Relaxed crystal structures

HfOs2Si2 (I4/mmm), relaxed in r2SCAN:
{"group": "I4/mmm", "cell": {"a": 4.104, "c": 9.258}, "sites": [["Hf", "2a", 0, 0, 0], ["Os", "4d", 0, 0.5, 0.25], ["Si", "4e", 0, 0, 0.3756]]}

ZrOs2Si2 (I4/mmm), relaxed in r2SCAN:
{"group": "I4/mmm", "cell": {"a": 4.104, "c": 9.354}, "sites": [["Zr", "2a", 0, 0, 0], ["Os", "4d", 0, 0.5, 0.25], ["Si", "4e", 0, 0, 0.375]]}

LaRe2B2 (I4/mmm), relaxed in r2SCAN:
{"group": "I4/mmm", "cell": {"a": 4.089, "c": 10.269}, "sites": [["La", "2a", 0, 0, 0], ["Re", "4d", 0, 0.5, 0.25], ["B", "4e", 0, 0, 0.3092]]}

LaW2C2 (I4/mmm), relaxed in r2SCAN:
{"group": "I4/mmm", "cell": {"a": 4.088, "c": 10.555}, "sites": [["La", "2a", 0, 0, 0], ["W", "4d", 0, 0.5, 0.25], ["C", "4e", 0, 0, 0.2936]]}
